Relaxed surfaces of RhMg4LiF12 (I41md)

Miller indices refer to the conventional cell with roughly a = 6.6 Å, c = 18.4 Å. A slab's termination, or an adsorbate's site, needn't be the most stable one. Unless it was free, the lattice is the bulk crystal's, which may come from another functional.

A (100) slab (72 F, 6 Li, 24 Mg and 6 Rh atoms), relaxed in HSE06+D4 with the first 66 atoms held:
108
Lattice="6.5578 0 0 0 18.3633 0 0 0 23.5969" pbc="T T F"
F 3.279 7.684 5.921
F 3.279 13.695 5.942
F 3.279 1.403 5.958
F 3.279 4.533 5.964
F 3.279 10.688 5.955
F 3.279 16.764 6.01
Li 3.279 15.26 6.921
Mg 3.279 2.92 7.035
Mg 3.279 6.032 7.049
F 1.256 6.107 7.073
F 5.302 6.107 7.073
F 1.247 9.154 7.101
F 5.311 9.154 7.101
F 1.281 0.002 7.249
F 5.277 0.002 7.249
F 1.298 3.109 7.202
F 5.26 3.109 7.202
Rh 3.279 9.177 7.177
F 1.226 12.187 7.151
F 5.332 12.187 7.151
Mg 3.279 12.339 7.183
Rh 0 13.82 7.222
F 1.201 15.336 7.192
F 5.357 15.336 7.192
Mg 3.279 18.276 7.157
Li 0 1.545 7.307
Mg 0 17.01 7.329
Mg 0 4.479 7.366
Mg 0 7.513 7.388
Mg 0 10.674 7.393
F 3.279 10.718 8.442
F 3.279 7.621 8.465
F 3.279 1.603 8.604
F 3.279 4.703 8.567
F 3.279 13.624 8.602
F 3.279 16.92 8.661
F 0 7.686 9.228
F 0 13.745 9.173
F 0 1.609 9.318
F 0 4.67 9.256
F 0 10.642 9.254
F 0 16.852 9.293
Rh 0 0.087 10.548
F 1.974 0.056 10.548
F 4.584 0.056 10.548
Mg 3.279 1.584 10.548
Mg 0 3.229 10.548
F 1.994 3.168 10.548
F 4.564 3.168 10.548
Rh 3.279 4.707 10.548
Li 0 6.12 10.548
F 2.017 6.224 10.548
F 4.541 6.224 10.548
Mg 3.279 7.778 10.548
Mg 0 9.089 10.548
F 1.956 9.171 10.548
F 4.602 9.171 10.548
Li 3.279 10.725 10.548
Mg 0 12.122 10.548
F 1.901 12.232 10.548
F 4.656 12.232 10.548
Mg 3.279 13.671 10.548
F 1.933 15.225 10.548
F 4.625 15.225 10.548
Mg 0 15.322 10.548
Mg 3.279 16.751 10.548
F 0 1.593 11.771
F 0 4.665 11.84
F 0 10.646 11.841
F 0 16.862 11.796
F 0 7.694 11.871
F 0 13.743 11.94
F 3.279 16.926 12.434
F 3.279 1.615 12.489
F 3.279 4.72 12.512
F 3.279 13.597 12.49
F 3.279 7.641 12.636
F 3.279 10.703 12.666
Mg 0 4.468 13.726
Mg 0 7.506 13.704
Mg 0 10.662 13.698
Li 0 1.527 13.787
Mg 0 17.001 13.761
F 1.296 3.106 13.898
F 5.262 3.106 13.898
Rh 3.279 9.175 13.921
F 1.214 12.191 13.942
F 5.344 12.191 13.942
Mg 3.279 12.329 13.913
Rh 0 13.804 13.861
F 1.188 15.302 13.887
F 5.369 15.302 13.887
F 1.276 18.35 13.86
F 5.282 18.35 13.86
Mg 3.279 6.026 14.046
F 1.253 6.106 14.023
F 5.305 6.106 14.023
F 1.254 9.155 13.992
F 5.303 9.155 13.992
Mg 3.279 18.251 13.967
Mg 3.279 2.905 14.064
Li 3.279 15.262 14.274
F 3.279 1.393 15.14
F 3.279 4.526 15.123
F 3.279 10.676 15.136
F 3.279 16.763 15.121
F 3.279 7.689 15.163
F 3.279 13.668 15.168

A (100) slab with CO added as an adsorbate (1 C, 72 F, 6 Li, 24 Mg, 1 O and 6 Rh atoms), relaxed in HSE06+D4 with the first 66 atoms held:
110
Lattice="6.5578 0 0 0 18.3633 0 0 0 23.5969" pbc="T T F"
F 3.279 7.684 5.921
F 3.279 13.695 5.942
F 3.279 1.403 5.958
F 3.279 4.533 5.964
F 3.279 10.688 5.955
F 3.279 16.764 6.01
Li 3.279 15.26 6.921
Mg 3.279 2.92 7.035
Mg 3.279 6.032 7.049
F 1.256 6.107 7.073
F 5.302 6.107 7.073
F 1.247 9.154 7.101
F 5.311 9.154 7.101
F 1.281 0.002 7.249
F 5.277 0.002 7.249
F 1.298 3.109 7.202
F 5.26 3.109 7.202
Rh 3.279 9.177 7.177
F 1.226 12.187 7.151
F 5.332 12.187 7.151
Mg 3.279 12.339 7.183
Rh 0 13.82 7.222
F 1.201 15.336 7.192
F 5.357 15.336 7.192
Mg 3.279 18.276 7.157
Li 0 1.545 7.307
Mg 0 17.01 7.329
Mg 0 4.479 7.366
Mg 0 7.513 7.388
Mg 0 10.674 7.393
F 3.279 10.718 8.442
F 3.279 7.621 8.465
F 3.279 1.603 8.604
F 3.279 4.703 8.567
F 3.279 13.624 8.602
F 3.279 16.92 8.661
F 0 7.686 9.228
F 0 13.745 9.173
F 0 1.609 9.318
F 0 4.67 9.256
F 0 10.642 9.254
F 0 16.852 9.293
Rh 0 0.087 10.548
F 1.974 0.056 10.548
F 4.584 0.056 10.548
Mg 3.279 1.584 10.548
Mg 0 3.229 10.548
F 1.994 3.168 10.548
F 4.564 3.168 10.548
Rh 3.279 4.707 10.548
Li 0 6.12 10.548
F 2.017 6.224 10.548
F 4.541 6.224 10.548
Mg 3.279 7.778 10.548
Mg 0 9.089 10.548
F 1.956 9.171 10.548
F 4.602 9.171 10.548
Li 3.279 10.725 10.548
Mg 0 12.122 10.548
F 1.901 12.232 10.548
F 4.656 12.232 10.548
Mg 3.279 13.671 10.548
F 1.933 15.225 10.548
F 4.625 15.225 10.548
Mg 0 15.322 10.548
Mg 3.279 16.751 10.548
F 6.555 1.591 11.776
F 0 4.662 11.845
F 6.538 10.632 11.833
F 6.547 16.873 11.786
F 0.001 7.694 11.875
F 6.517 13.738 11.89
F 3.307 16.907 12.446
F 3.291 1.61 12.494
F 3.282 4.721 12.514
F 3.353 13.618 12.505
F 3.289 7.645 12.646
F 3.344 10.703 12.677
Mg 0.004 4.463 13.727
Mg 0.01 7.502 13.705
Mg 6.554 10.661 13.68
F 1.25 15.31 13.704
Mg 0.028 16.997 13.729
Li 0.005 1.53 13.789
F 1.255 12.16 13.819
F 1.289 18.357 13.848
F 1.301 3.099 13.909
F 5.268 3.098 13.913
Rh 3.291 9.177 13.931
Mg 3.306 12.334 13.905
Rh 0.081 13.803 13.923
F 5.288 18.32 13.903
Mg 3.284 6.022 14.05
F 1.259 6.1 14.026
F 5.31 6.107 14.033
F 1.265 9.163 13.986
F 5.314 9.15 14.015
F 5.429 15.304 13.973
Mg 3.287 18.232 13.984
Mg 3.284 2.894 14.071
F 5.383 12.206 14.058
Li 3.268 15.268 14.139
F 3.285 4.519 15.127
F 3.286 10.684 15.147
F 3.213 16.717 15.113
F 3.286 1.382 15.15
F 3.263 7.686 15.171
F 3.081 13.675 15.158
C 0.308 13.892 15.779
O 0.416 13.957 16.889
